Relaxed crystal structures

Ag5Ga (C2/m), relaxed in r2SCAN:
{"group": "C2/m", "cell": {"a": 5.015, "b": 8.666, "c": 5.005, "beta": 109.77}, "sites": [["Ag", "2a", 0, 0, 0], ["Ag", "4g", 0, 0.3361, 0], ["Ag", "4h", 0, 0.167, 0.5], ["Ga", "2d", 0, 0.5, 0.5]]}

Ag5Ga (C2/m), relaxed in OFR2:
{"group": "C2/m", "cell": {"a": 4.983, "b": 8.588, "c": 4.966, "beta": 109.95}, "sites": [["Ag", "2a", 0, 0, 0], ["Ag", "4g", 0, 0.3359, 0], ["Ag", "4h", 0, 0.1669, 0.5], ["Ga", "2d", 0, 0.5, 0.5]]}

La3Cu2 (C2/m), relaxed in r2SCAN:
{"group": "C2/m", "cell": {"a": 14.556, "b": 3.913, "c": 10.39, "beta": 110.82}, "sites": [["La", "4i", 0.1394, 0, 1.0109], ["La", "4i", 0.4015, 0, 0.322], ["La", "4i", 0.1361, 0, 0.3804], ["Cu", "4i", 0.5389, 0, 0.1362], ["Cu", "4i", 0.7348, 0, 0.2497]]}

Cu2Ag3 (P4/nmm), relaxed in r2SCAN:
{"group": "P4/nmm", "origin": 2, "cell": {"a": 2.887, "c": 17.959}, "sites": [["Cu", "2c", 0.25, 0.25, 0.0384], ["Cu", "2c", 0.25, 0.25, 0.885], ["Ag", "2c", 0.25, 0.25, 0.2123], ["Ag", "2c", 0.25, 0.25, 0.4425], ["Ag", "2c", 0.25, 0.25, 0.6725]]}

Nb5Te4 (I4/m), relaxed in r2SCAN:
{"group": "I4/m", "cell": {"a": 10.246, "c": 4.1}, "sites": [["Nb", "2a", 0, 0, 0], ["Nb", "8h", 0.3325, 0.4012, 0], ["Te", "8h", 0.0692, 0.2788, 0]]}
